Relaxed surfaces of Sc2SSe (P-6m2)

Miller indices refer to the conventional cell with roughly a = 3.7 Å, c = 6.2 Å. A slab's termination, or an adsorbate's site, needn't be the most stable one. Unless it was free, the lattice is the bulk crystal's, which may come from another functional.

A (10-10) slab (5 S, 10 Sc and 5 Se atoms), relaxed in r2SCAN with the first 10 atoms held:
20
Lattice="3.7105 0 0 0 6.4798 0 0 0 29.896" pbc="T T F"
Sc 0 1.55 11.735
Sc 0 4.93 11.735
S 1.855 0 12.806
Se 0 3.24 13.877
Sc 1.855 1.55 14.948
Sc 1.855 4.93 14.948
S 0 0 16.019
Se 1.855 3.24 17.09
Sc 0 1.55 18.161
Sc 0 4.93 18.161
Se 0 3.24 7.4
Sc 1.855 1.655 8.596
Sc 1.855 4.825 8.596
S 0 0 9.564
Se 1.855 3.24 10.715
S 1.855 0 19.18
Se 0 3.24 20.352
Sc 1.855 1.47 21.28
Sc 1.855 5.009 21.28
S 0 0 22.311

A (10-11) slab (5 S, 10 Sc and 5 Se atoms), relaxed in r2SCAN with the first 8 atoms held:
20
Lattice="3.7105 0 0 1.8553 7.2328 0 0 0 28.0636" pbc="T T F"
Se 1.855 0.523 11.497
Sc 1.855 5.766 11.706
S 3.711 3.902 11.977
Sc 3.711 1.561 13.208
Se 1.855 6.328 14.376
Sc 3.711 4.338 14.585
S 1.855 2.474 14.856
Sc 1.855 0.134 16.087
Sc 3.711 4.441 7.596
Se 3.711 1.961 8.469
Sc 3.711 7.229 8.895
S 1.855 5.367 9.147
Sc 1.855 3.003 10.254
Se 3.711 4.895 17.272
Sc 1.855 2.913 17.506
S 3.711 1.019 17.705
Sc 1.855 5.88 19.076
Sc 3.711 1.501 20.195
Se 1.855 3.4 20.209
S 3.711 6.957 20.505

A (20-21) slab (7 S, 14 Sc and 7 Se atoms), relaxed in r2SCAN with the first 9 atoms held:
28
Lattice="3.7105 0 0 1.8553 13.352 0 0 0 25.6695" pbc="T T F"
Sc 1.855 7.02 11.315
S 3.711 5.258 11.982
Sc 1.855 10.301 12.128
Se 1.855 1.856 12.242
Sc 1.855 13.309 12.874
S 3.711 11.547 13.541
Sc 3.711 3.238 13.688
Se 1.855 8.145 13.801
Sc 3.711 6.247 14.434
Se 1.855 9.754 7.493
Sc 3.711 4.836 7.656
Sc 3.711 7.92 8.241
S 1.855 6.113 8.894
Se 3.711 2.563 8.972
Sc 3.711 10.968 9.035
Sc 1.855 0.755 9.86
S 1.855 12.311 10.41
Sc 1.855 4.013 10.471
Se 3.711 8.922 10.726
S 1.855 4.49 15.028
Se 3.711 1.075 15.428
Sc 3.711 9.483 15.354
Sc 3.711 12.464 15.891
S 1.855 10.838 16.544
Sc 1.855 2.591 16.757
Se 3.711 7.315 16.989
Sc 1.855 5.482 17.379
S 3.711 3.766 18.079

A (10-12) slab (7 S, 14 Sc and 7 Se atoms), relaxed in r2SCAN with the first 12 atoms held:
28
Lattice="3.7105 0 0 0 9.1264 0 0 0 29.3497" pbc="T T F"
S 1.855 3.846 12.013
Sc 0 5.701 12.344
Sc 1.855 1.237 12.443
Se 1.855 7.655 12.774
S 0 1.583 14.295
Sc 1.855 3.438 14.625
Sc 0 8.101 14.724
Se 0 5.392 15.055
S 1.855 8.447 16.576
Sc 0 1.175 16.907
Sc 1.855 5.838 17.006
Se 1.855 3.129 17.337
S 1.855 8.376 7.498
Sc 0 0.982 7.919
Se 1.855 3.084 7.998
Sc 1.855 5.808 8.008
S 0 6.14 9.749
Sc 0 3.526 10.05
Sc 1.855 7.998 10.09
Se 0 0.832 10.513
S 0 6.174 18.846
Sc 1.855 8.014 19.235
Sc 0 3.566 19.322
Se 0 0.853 19.603
S 1.855 3.943 21.199
Sc 1.855 1.329 21.441
Sc 0 5.885 21.365
Se 1.855 7.719 21.963
